Relaxed surfaces of Ac3N2 (R-3m)

Miller indices refer to the conventional cell with roughly a = 3.9 Å, c = 30.4 Å. A slab's termination, or an adsorbate's site, needn't be the most stable one. Unless it was free, the lattice is the bulk crystal's, which may come from another functional.

A (0001) slab (6 Ac and 4 N atoms), relaxed in r2SCAN+rVV10:
10
Lattice="3.8438 0 0 -1.9219 3.3288 0 0 0 32.0314" pbc="T T F"
Ac 0 0 7.947
N 1.922 1.11 9.211
Ac 0 2.219 10.96
N 0 0 12.734
Ac 1.922 1.11 14.03
Ac 0 2.219 18.002
N 0 0 19.297
Ac 1.922 1.11 21.072
N 0 2.219 22.821
Ac 0 0 24.085

A (02-27) slab (42 Ac and 28 N atoms), relaxed in r2SCAN+rVV10:
70
Lattice="7.6876 0 0 1.9219 21.6223 0 0 0 26.6732" pbc="T T F"
Ac 1.913 21.284 7.804
Ac 3.86 13.815 8.473
Ac 7.691 13.819 8.471
Ac 5.755 18.604 8.535
N 3.516 19.707 8.66
N 7.99 19.712 8.66
Ac 1.909 17.884 8.946
N 1.931 12.404 9.137
N 5.78 12.433 9.179
Ac 3.847 10.363 9.488
Ac 7.706 10.373 9.489
N 7.668 0.811 9.969
N 5.779 8.494 10.035
Ac 1.937 2.382 10.135
Ac 5.693 2.374 10.068
N 1.937 8.549 10.082
Ac 3.846 6.836 10.219
Ac 7.705 6.848 10.202
N 3.828 0.957 10.881
N 5.755 18.747 11.131
Ac 3.815 20.519 11.078
Ac 7.7 20.514 11.076
N 1.906 18.481 11.439
Ac 1.933 12.843 11.709
Ac 5.773 12.796 11.732
Ac 3.904 16.724 11.723
Ac 7.616 16.718 11.731
N 3.874 10.99 11.889
N 7.68 10.996 11.888
Ac 5.777 9.14 12.574
Ac 1.932 9.156 12.593
N 3.855 7.09 12.728
N 7.711 7.094 12.703
Ac 5.772 5.278 13.047
Ac 1.926 5.327 13.26
Ac 3.839 1.299 13.413
Ac 7.682 1.348 13.627
N 3.832 21.159 13.945
N 7.664 21.154 13.971
Ac 1.91 19.108 14.099
Ac 5.756 19.092 14.081
N 3.813 17.258 14.784
N 7.695 17.252 14.785
Ac 3.783 11.524 14.95
Ac 7.759 11.53 14.942
Ac 1.915 15.453 14.941
Ac 5.755 15.405 14.965
N 5.782 9.767 15.235
N 1.933 9.501 15.543
Ac 3.872 7.73 15.595
Ac 7.675 7.735 15.597
N 1.937 5.669 15.792
Ac 3.828 4.244 16.538
Ac 3.841 21.413 16.455
Ac 7.671 21.4 16.472
Ac 7.76 4.252 16.605
N 5.75 19.699 16.592
N 1.909 19.754 16.639
N 5.785 5.815 16.705
Ac 3.841 17.885 17.186
Ac 7.669 17.875 17.185
N 1.908 15.816 17.494
N 5.757 15.844 17.536
Ac 5.778 10.364 17.727
N 4.172 8.541 18.013
N 7.385 8.536 18.013
Ac 1.933 9.645 18.138
Ac 3.827 14.433 18.2
Ac 7.684 14.429 18.202
Ac 5.775 6.964 18.869

A (10-11) slab (30 Ac and 20 N atoms), relaxed in r2SCAN+rVV10:
50
Lattice="7.6876 0 0 -1.9219 10.1503 0 0 0 32.3443" pbc="T T F"
Ac 5.758 9.737 7.948
Ac 5.658 3.064 8.622
Ac 1.862 3.127 8.761
N -0.075 1.673 9.29
N -0.31 8.793 9.456
N 4.169 8.78 9.471
Ac 1.935 7.754 9.782
N 3.829 2.234 9.948
Ac 5.786 7.267 10.503
Ac 1.91 0.506 11.201
Ac 5.79 0.526 11.2
Ac 3.809 3.747 12.052
Ac 0.018 3.8 12.189
N 1.916 9.122 12.228
N 5.767 9.029 12.507
N 1.943 2.422 13.344
N 5.737 2.422 13.295
Ac 0.058 7.809 13.621
Ac 3.779 7.835 13.605
Ac -0.006 0.801 14.518
Ac 3.848 0.828 14.521
Ac 1.919 3.936 15.424
Ac 5.766 3.95 15.383
N 0.002 9.275 15.727
N 3.838 9.307 15.734
N -0.002 2.695 16.617
N 3.85 2.662 16.611
Ac 5.769 8.034 16.92
Ac 1.922 8.02 16.962
Ac 1.928 1.019 17.827
Ac 5.761 0.992 17.823
Ac 3.909 4.135 18.739
Ac -0.058 4.161 18.723
N 1.95 9.548 19.049
N 5.745 9.548 19
N 1.92 2.941 19.838
N 5.771 2.848 20.117
Ac -0.018 8.17 20.155
Ac 3.879 8.223 20.292
Ac 0.012 1.314 21.144
Ac 3.819 1.293 21.145
Ac 1.902 4.703 21.841
N 3.858 9.735 22.397
Ac 5.752 4.216 22.562
N 0.31 3.177 22.888
N 3.519 3.19 22.874
N 1.997 0.147 23.054
Ac 5.826 8.843 23.583
Ac 2.03 8.906 23.723
Ac 1.93 2.233 24.397

A (11-23) slab (18 Ac and 12 N atoms), relaxed in r2SCAN+rVV10:
30
Lattice="6.6576 0 0 -1.1096 10.2709 0 0 0 26.389" pbc="T T F"
Ac -0.438 7.442 7.647
Ac 2.26 10.119 8.48
N 4.315 8.379 8.609
Ac 6.142 2.647 8.847
N 1.337 1.251 9.336
N 0.998 8.061 9.613
Ac 3.156 6.607 9.74
N 4.628 1.113 10.342
Ac 5.569 9.634 10.468
Ac 2.48 2.368 11.131
Ac -0.144 6.193 11.461
N 4.347 7.474 11.928
Ac 2.23 9.206 12.331
N 1.208 0.632 12.809
Ac 5.695 1.966 12.793
Ac 3.182 5.787 13.596
N 1.012 7.122 13.58
Ac 5.537 8.819 14.058
N 4.53 0.28 14.461
Ac 2.363 1.561 14.928
Ac -0.261 5.386 15.258
Ac 2.198 8.39 15.921
N 4.249 6.64 16.047
Ac 5.721 1.147 16.649
N 0.112 9.963 16.776
N 0.882 6.503 17.054
Ac 2.735 5.106 17.542
N 3.452 9.645 17.78
Ac 5.508 7.906 17.909
Ac 2.658 0.312 18.742

A (0 1 -1 11) slab (18 Ac and 12 N atoms), relaxed in r2SCAN+rVV10:
30
Lattice="3.8438 0 0 1.9219 15.8359 0 0 0 28.3105" pbc="T T F"
Ac 3.843 4.808 8.053
N 1.921 6.27 8.622
Ac 3.843 8.292 8.974
N 1.921 10.198 9.579
Ac 3.843 11.817 9.676
Ac 1.922 2.077 10.063
N 3.843 3.759 10.358
Ac 1.921 5.785 11.225
N 3.843 7.675 11.335
Ac 1.92 9.418 12.076
Ac 1.922 15.249 12.089
N 1.922 1.207 12.41
Ac 3.844 3.057 13.183
Ac 3.844 12.575 13.839
N 1.922 4.996 13.873
N 1.922 14.289 14.437
Ac 3.843 6.71 14.471
Ac 1.922 0.392 15.127
N 3.844 2.242 15.901
Ac 1.922 4.036 16.222
Ac 1.923 9.867 16.235
N 3.844 11.61 16.976
Ac 1.923 13.5 17.085
N 3.844 15.526 17.952
Ac 3.844 1.372 18.248
Ac 3.845 7.468 18.634
N 1.923 9.087 18.731
Ac 3.845 10.993 19.337
N 1.923 13.014 19.689
Ac 3.844 14.477 20.257

A (01-15) slab (15 Ac and 10 N atoms), relaxed in r2SCAN+rVV10:
25
Lattice="3.8438 0 0 1.9219 11.5143 0 0 0 28.3974" pbc="T T F"
Ac 1.921 8.766 8.002
N 3.843 7.28 8.499
Ac 1.923 5.241 8.558
Ac 1.921 1.631 8.733
N 3.844 3.287 8.807
N 1.922 5.524 11.06
Ac 3.844 7.365 11.075
N 1.922 1.496 11.293
Ac 3.844 3.563 11.389
Ac 1.922 11.295 11.584
Ac 1.922 5.613 13.824
Ac 1.922 1.891 14.199
N 3.844 3.89 14.229
N 1.922 11.406 14.168
Ac 3.844 9.682 14.574
Ac 3.844 4 16.814
Ac 3.844 0.218 17.008
N 1.922 2.285 17.105
Ac 1.922 7.931 17.322
N 3.843 9.771 17.337
N 3.844 0.494 19.59
Ac 1.922 2.151 19.665
Ac 3.843 10.054 19.84
N 1.923 8.016 19.899
Ac 3.845 6.53 20.396

A (01-18) slab (18 Ac and 12 N atoms), relaxed in r2SCAN+rVV10:
30
Lattice="3.8438 0 0 0 13.4386 0 0 0 29.0209" pbc="T T F"
Ac 0 5.475 7.894
N 1.922 7.041 8.234
Ac 0 9.094 8.421
Ac 0 12.689 8.539
N 1.922 11.111 8.7
N 0 4.855 10.332
Ac 1.922 3.14 10.421
Ac 1.922 6.891 10.857
N 0 8.869 10.923
Ac 1.922 10.711 11.28
Ac 0 0.844 12.798
N 1.922 2.633 12.934
Ac 0 4.674 13.34
N 1.922 6.659 13.657
Ac 0 8.419 13.666
N 0 0.429 15.364
Ac 1.922 12.107 15.355
Ac 1.922 2.413 15.681
N 0 4.454 16.087
Ac 1.922 6.243 16.223
Ac 0 9.816 17.741
N 1.922 11.657 18.098
Ac 0 0.196 18.164
Ac 0 3.948 18.6
N 1.922 2.233 18.689
N 0 9.415 20.321
Ac 1.922 7.837 20.482
Ac 1.922 11.432 20.6
N 0 0.047 20.787
Ac 1.922 1.612 21.127

A (10-14) slab (15 Ac and 10 N atoms), relaxed in r2SCAN+rVV10:
25
Lattice="3.8438 0 0 0 11.0226 0 0 0 30.6615" pbc="T T F"
Ac 1.922 4.495 8.993
Ac 1.922 0.398 9.127
Ac 0 8.001 9.284
N 0 5.484 9.872
N 0 10.859 10.572
N 1.922 7.828 10.813
Ac 0 2.088 12.055
Ac 0 6.311 12.23
Ac 1.922 9.754 12.352
N 1.922 1.245 13.673
N 0 8.564 13.95
Ac 1.922 3.315 15.207
Ac 0 0 15.331
Ac 1.922 7.707 15.455
N 0 2.459 16.711
N 1.922 9.777 16.988
Ac 1.922 1.269 18.309
Ac 0 4.712 18.432
Ac 0 8.935 18.606
N 1.922 3.195 19.848
N 0 0.163 20.089
N 0 5.539 20.79
Ac 0 3.021 21.378
Ac 1.922 10.624 21.535
Ac 1.922 6.527 21.668

A (10-17) slab (18 Ac and 12 N atoms), relaxed in r2SCAN+rVV10:
30
Lattice="3.8438 0 0 -1.9219 12.733 0 0 0 30.9768" pbc="T T F"
Ac 1.921 5.998 8.006
Ac 0 2.626 8.755
Ac 0 11.647 9.076
N 0 0.227 9.377
N 0 5.476 9.444
N 1.922 2.482 10.555
Ac -0.001 7.913 10.64
Ac 1.922 4.801 11.492
Ac 0 1.316 11.843
N 1.922 7.549 12.381
N 0 3.99 13.34
Ac 1.922 9.927 13.292
Ac 0 6.681 14.158
Ac 1.921 3.395 14.905
N 0 9.551 14.963
N 1.922 5.762 16.014
Ac 0.001 11.918 16.072
Ac 1.922 8.632 16.819
N 1.922 11.322 17.636
Ac 0 5.385 17.684
N 0 7.764 18.596
Ac 0 1.264 19.134
Ac 0 10.512 19.485
Ac 1.923 7.4 20.336
N 1.922 0.098 20.422
N 1.922 9.837 21.533
N 0 2.352 21.6
Ac 1.922 3.665 21.901
Ac 1.922 12.687 22.222
Ac 0 9.315 22.971

A (0 1 -1 11) slab (18 Ac and 12 N atoms), relaxed in r2SCAN+rVV10:
30
Lattice="3.8438 0 0 1.9219 15.8359 0 0 0 32.5523" pbc="T T F"
Ac 3.844 4.94 7.668
N 1.922 5.612 8.744
Ac 1.922 2.347 10.123
N 3.844 3.843 10.767
Ac 1.922 5.769 11.11
Ac 1.922 15.397 12.16
N 1.922 1.16 12.464
Ac 3.844 3.106 13.313
N 1.922 5.025 13.955
Ac 3.844 12.671 14.152
Ac 3.844 6.683 14.345
N 1.922 14.306 14.475
Ac 1.922 0.483 15.293
N 3.844 2.337 16.065
Ac 1.922 10.031 16.206
Ac 1.922 4.122 16.347
N 3.844 11.816 16.487
Ac 1.922 13.671 17.26
N 3.844 15.684 18.077
Ac 3.844 7.471 18.207
Ac 3.844 1.483 18.401
N 1.922 9.129 18.597
Ac 3.844 11.047 19.24
N 1.922 12.993 20.088
Ac 3.844 14.593 20.392
Ac 1.922 8.384 21.443
N 3.843 10.311 21.786
Ac 1.922 11.806 22.429
N 1.922 8.542 23.808
Ac 3.844 9.213 24.884

A (1 1 -2 12) slab (21 Ac and 14 N atoms), relaxed in r2SCAN+rVV10 with the first 15 atoms held:
35
Lattice="6.6576 0 0 2.2192 12.6845 0 0 0 28.6946" pbc="T T F"
N 3.329 8.233 12.335
Ac 3.329 2.088 12.486
Ac 2.219 5.696 12.819
Ac 7.767 9.303 13.151
N 1.11 3.159 13.302
N 6.658 7.068 13.864
Ac 6.658 0.924 14.015
Ac 5.548 4.531 14.347
Ac 4.438 8.139 14.68
N 4.438 1.994 14.831
N 3.329 5.903 15.393
Ac 5.548 12.443 15.544
Ac 2.219 3.366 15.876
Ac 7.767 6.974 16.209
N 1.11 0.829 16.359
Ac 6.165 6.013 7.926
N 4.222 6.481 9.125
Ac 3.178 4.373 9.399
Ac 2.132 8.017 9.751
N 7.639 5.707 9.969
Ac 6.643 3.232 10.983
N 6.708 9.009 11.034
Ac 4.801 10.383 11.259
Ac 5.481 6.77 11.396
N 4.384 4.233 11.656
N 6.712 4.829 17.038
Ac 5.615 2.292 17.298
Ac 8.515 11.364 17.436
N 4.389 0.053 17.661
Ac 4.453 5.83 17.712
N 3.457 3.355 18.725
Ac 2.307 1.045 18.944
Ac 1.26 4.689 19.296
N 6.874 2.581 19.57
Ac 4.931 3.049 20.769

A (0001) slab with Ac beyond the crystal's formula (4 Ac and 2 N atoms), relaxed in r2SCAN+rVV10:
6
Lattice="3.8438 0 0 -1.9219 3.3288 0 0 0 25.8895" pbc="T T F"
Ac 0 0 8.04
N 1.922 1.11 9.35
Ac 0 2.219 11.001
Ac 0 0 14.888
N 1.922 1.11 16.539
Ac 0 2.219 17.85

A (0001) slab with Ac3 beyond the crystal's formula (12 Ac and 6 N atoms), relaxed in r2SCAN+rVV10:
18
Lattice="3.8438 0 0 0 6.6576 0 0 0 32.0314" pbc="T T F"
Ac 1.922 2.87 7.61
Ac 0 6.526 7.97
N 1.922 1.095 9.271
Ac 0 2.227 10.934
Ac 1.922 5.667 11.011
N 0 0.107 12.704
N 1.922 3.375 12.712
Ac 1.922 1.174 14.045
Ac 0 4.484 14.008
Ac 0 2.154 17.986
Ac 1.922 5.503 18.023
N 1.922 3.222 19.327
N 0 6.611 19.32
Ac 0 4.319 21.02
Ac 1.922 1.102 21.097
N 0 2.234 22.761
Ac 1.922 3.461 24.061
Ac 0 0.459 24.421

A (0001) slab with Ac5 beyond the crystal's formula (14 Ac and 6 N atoms), relaxed in r2SCAN+rVV10:
20
Lattice="3.8438 0 0 0 6.6576 0 0 0 35.979" pbc="T T F"
Ac 1.922 3.463 8.092
Ac 0 6.5 8.075
N 0 4.481 9.619
Ac 0 2.324 11.112
Ac 1.922 5.47 11.127
Ac 1.922 3.334 14.888
Ac 0 6.655 14.953
N 0 4.42 16.244
N 1.922 1.124 16.264
Ac 0 2.219 17.989
Ac 1.922 5.548 17.989
N 0 0.018 19.735
N 1.922 3.314 19.715
Ac 0 4.441 21.026
Ac 1.922 1.104 21.091
Ac 0 2.114 24.867
Ac 1.922 5.626 24.852
N 0 6.615 26.36
Ac 1.922 0.975 27.887
Ac 0 4.596 27.904
